Relaxed structures: F-43m CdSe(110) on P3121 B2O3(01-11)

3 cells of CdSe(110) on 2 of B2O3(01-11), with [1-10] along [2-1-10]; the film is strained by +0.1% and −1.8% in the plane and +1.0% along its normal. The learned potential PET-MAD placed the film on the substrate, for up to three pairs of terminations. DFT then relaxed up to 6 Å on each side of the interface, with the rest of the substrate held and the rest of the film rigid, and the same atoms of each slab alone.

The interface (60 B, 33 Cd, 90 O and 33 Se atoms), relaxed in r2SCAN+rVV10:
216
Lattice="4.3238 0 0 0 18.0125 0 0 0 53.76" pbc="T T F"
O 2.57 7.676 6.559
O 0.408 16.682 6.559
O 0.463 1.024 6.848
O 2.625 10.03 6.848
B 1.991 8.814 7.006
B 4.153 17.82 7.006
O 4.031 5.937 7.087
O 1.869 14.944 7.087
O 1.55 4.587 7.394
O 3.712 13.593 7.394
B 0.189 4.744 7.473
B 3.13 6.854 7.507
B 2.351 13.751 7.473
B 0.968 15.86 7.507
B 2.34 3.559 7.808
O 3.711 3.671 7.795
O 0.888 8.745 7.841
B 0.178 12.565 7.808
O 1.549 12.678 7.795
O 3.05 17.751 7.841
B 0.723 1.622 8.06
B 2.885 10.628 8.06
O 1.826 2.389 8.267
O 3.988 11.395 8.267
O 2.824 7.083 8.84
O 0.662 16.089 8.84
B 3.348 0.27 9.061
B 1.186 9.276 9.061
O 0.051 1.181 9.187
O 2.213 10.187 9.187
O 0.146 5.863 9.988
B 3.411 6.724 10.022
O 2.308 14.869 9.988
B 1.249 15.73 10.022
O 0.484 8.847 10.146
O 2.646 17.853 10.146
O 1.846 4.427 10.607
O 4.008 13.433 10.607
O 3.703 3.112 11.049
B 0.813 5.228 10.997
O 1.541 12.118 11.049
B 2.975 14.235 10.997
B 2.342 3.252 11.09
B 0.18 12.258 11.09
O 2.838 7.156 11.198
O 0.677 16.162 11.198
B 0.172 2.049 11.384
O 1.535 2.202 11.438
B 2.334 11.055 11.384
O 3.697 11.209 11.438
B 2.959 0.071 11.455
B 0.797 9.078 11.455
O 4 0.864 11.849
O 1.838 9.87 11.849
O 0.524 5.508 12.307
O 2.686 14.514 12.307
B 3.355 7.589 12.398
B 1.193 16.595 12.398
O 0.103 8.443 12.455
O 2.265 17.449 12.455
O 2.265 4.308 13.398
O 0.103 13.314 13.398
B 1.193 5.161 13.455
O 2.686 7.243 13.546
B 3.355 14.168 13.455
O 0.524 16.249 13.546
O 4 2.881 14.004
O 1.838 11.887 14.004
O 1.535 1.542 14.416
B 2.959 3.673 14.398
O 3.697 10.548 14.416
B 0.797 12.679 14.398
B 0.172 1.696 14.469
B 2.334 10.702 14.469
O 0.647 5.597 14.629
O 2.809 14.603 14.629
B 2.334 0.492 14.789
O 3.697 0.645 14.843
B 0.172 9.498 14.789
O 1.535 9.652 14.843
B 2.959 7.521 14.861
B 0.797 16.527 14.861
O 4 8.313 15.255
O 1.838 17.319 15.255
O 2.686 3.951 15.713
O 0.524 12.957 15.713
B 1.193 6.032 15.804
B 3.355 15.039 15.804
O 2.265 6.886 15.86
O 0.103 15.892 15.86
O 0.103 2.751 16.804
O 2.265 11.757 16.804
B 3.355 3.604 16.861
B 1.193 12.611 16.861
O 0.524 5.686 16.952
O 2.686 14.692 16.952
O 1.838 1.324 17.41
O 4 10.33 17.41
B 0.763 2.072 17.784
O 1.536 8.997 17.82
B 2.929 11.087 17.789
O 3.7 17.992 17.805
B 2.333 0.134 17.879
B 0.17 9.146 17.886
O 2.834 4.043 18.051
O 0.669 13.044 18.057
B 2.337 7.939 18.174
O 3.699 8.083 18.225
B 0.174 16.933 18.161
O 1.535 17.079 18.199
B 0.818 5.963 18.263
B 2.975 14.959 18.266
O 1.848 6.766 18.66
O 4.005 15.763 18.659
O 0.437 2.286 19.1
O 2.605 11.311 19.104
B 3.41 4.459 19.229
B 1.25 13.459 19.235
O 0.148 5.32 19.265
O 2.316 14.315 19.276
O 2.206 0.973 20.026
O 0.038 10.034 20.082
B 1.167 1.873 20.169
B 3.309 10.918 20.198
O 2.819 4.082 20.402
O 0.655 13.094 20.417
O 3.997 17.756 20.929
O 1.821 8.838 21.038
B 2.905 0.529 21.136
B 0.71 9.609 21.216
O 0.897 2.407 21.399
B 2.323 7.642 21.444
O 2.987 11.461 21.411
O 1.552 16.48 21.422
B 0.179 16.59 21.418
O 3.697 7.526 21.458
B 3.14 4.32 21.727
B 0.934 13.344 21.748
B 0.177 6.443 21.757
O 1.541 6.593 21.804
B 2.349 15.418 21.799
O 3.714 15.569 21.851
O 4.025 5.247 22.146
B 2.022 2.346 22.202
O 1.853 14.229 22.202
O 2.685 1.143 22.34
B 4.05 11.393 22.294
O 0.422 10.204 22.415
O 2.602 3.477 22.666
O 0.316 12.568 22.709
Se 2.6 11.248 24.962
Se 2.298 17.27 24.962
Se 2.311 5.558 25.079
Cd 0.446 12.589 25.419
Cd 0.129 0.501 25.637
Cd 0.143 6.717 25.834
Cd 2.357 4.018 27.185
Cd 2.388 15.965 27.24
Se 0.196 2.475 27.323
Cd 2.508 10.099 27.302
Se 0.238 14.437 27.272
Se 0.333 8.614 27.554
Cd 0.246 0.993 29.542
Se 2.426 5.437 29.473
Se 2.405 11.54 29.529
Cd 0.242 13.04 29.522
Se 2.408 17.467 29.459
Cd 0.267 6.946 29.603
Se 0.246 2.513 31.7
Cd 2.408 4.028 31.701
Se 0.246 8.517 31.7
Cd 2.408 10.033 31.701
Se 0.246 14.521 31.7
Cd 2.408 16.037 31.701
Cd 0.246 1.026 33.883
Se 2.408 5.515 33.883
Cd 0.246 7.03 33.883
Se 2.408 11.519 33.883
Cd 0.246 13.035 33.883
Se 2.408 17.523 33.883
Se 0.246 2.513 36.065
Cd 2.408 4.028 36.066
Se 0.246 8.517 36.065
Cd 2.408 10.033 36.066
Se 0.246 14.521 36.065
Cd 2.408 16.037 36.066
Cd 0.246 1.026 38.249
Se 2.408 5.515 38.248
Cd 0.246 7.03 38.249
Se 2.408 11.519 38.248
Cd 0.246 13.035 38.249
Se 2.408 17.523 38.248
Se 0.246 2.513 40.43
Cd 2.408 4.028 40.431
Se 0.246 8.517 40.43
Cd 2.408 10.033 40.431
Se 0.246 14.521 40.43
Cd 2.408 16.037 40.431
Cd 0.251 0.985 42.562
Se 2.412 5.469 42.648
Cd 0.251 6.989 42.562
Se 2.412 11.473 42.648
Cd 0.251 12.993 42.562
Se 2.412 17.477 42.648
Se 0.251 2.504 44.734
Se 0.251 8.508 44.734
Se 0.251 14.512 44.734
Cd 2.414 4.02 44.907
Cd 2.414 10.024 44.907
Cd 2.414 16.029 44.907
Cd 0.253 0.547 46.434
Cd 0.253 6.552 46.434
Cd 0.253 12.556 46.434
Se 2.415 5.341 47.164
Se 2.415 11.345 47.164
Se 2.415 17.349 47.164

The strained slab of F-43m CdSe(110) alone (33 Cd and 33 Se atoms), relaxed in r2SCAN+rVV10:
66
Lattice="4.3238 0 0 0 18.0125 0 0 0 35.84" pbc="T T F"
Se 2.413 5.349 6.822
Se 2.413 11.354 6.822
Se 2.413 17.358 6.822
Cd 0.251 0.552 7.552
Cd 0.251 6.556 7.552
Cd 0.251 12.56 7.551
Cd 2.411 4.023 9.078
Cd 2.411 10.027 9.078
Cd 2.411 16.031 9.078
Se 0.248 2.504 9.252
Se 0.248 8.508 9.252
Se 0.248 14.512 9.252
Se 2.409 5.473 11.337
Se 2.409 11.477 11.337
Se 2.409 17.481 11.337
Cd 0.248 0.987 11.423
Cd 0.248 6.991 11.423
Cd 0.248 12.995 11.423
Se 0.243 2.517 13.554
Cd 2.405 4.033 13.555
Se 0.243 8.521 13.554
Cd 2.405 10.037 13.555
Se 0.243 14.525 13.554
Cd 2.405 16.041 13.555
Cd 0.243 1.03 15.738
Se 2.405 5.519 15.737
Cd 0.243 7.035 15.738
Se 2.405 11.523 15.737
Cd 0.243 13.039 15.738
Se 2.405 17.527 15.737
Se 0.243 2.517 17.919
Cd 2.405 4.033 17.921
Se 0.243 8.521 17.919
Cd 2.405 10.037 17.921
Se 0.243 14.525 17.919
Cd 2.405 16.041 17.921
Cd 0.243 1.03 20.103
Se 2.405 5.519 20.102
Cd 0.243 7.035 20.103
Se 2.405 11.523 20.102
Cd 0.243 13.039 20.103
Se 2.405 17.527 20.102
Se 0.243 2.517 22.285
Cd 2.405 4.033 22.286
Se 0.243 8.521 22.285
Cd 2.405 10.037 22.286
Se 0.243 14.525 22.285
Cd 2.405 16.041 22.286
Cd 0.248 0.989 24.417
Cd 0.248 6.993 24.417
Cd 0.248 12.997 24.417
Se 2.409 5.473 24.502
Se 2.409 11.477 24.502
Se 2.409 17.482 24.502
Se 0.248 2.508 26.588
Se 0.248 8.512 26.588
Se 0.248 14.516 26.588
Cd 2.411 4.024 26.761
Cd 2.411 10.029 26.761
Cd 2.411 16.033 26.761
Cd 0.25 0.552 28.288
Cd 0.25 6.556 28.288
Cd 0.25 12.56 28.288
Se 2.413 5.346 29.018
Se 2.413 11.35 29.018
Se 2.413 17.354 29.018
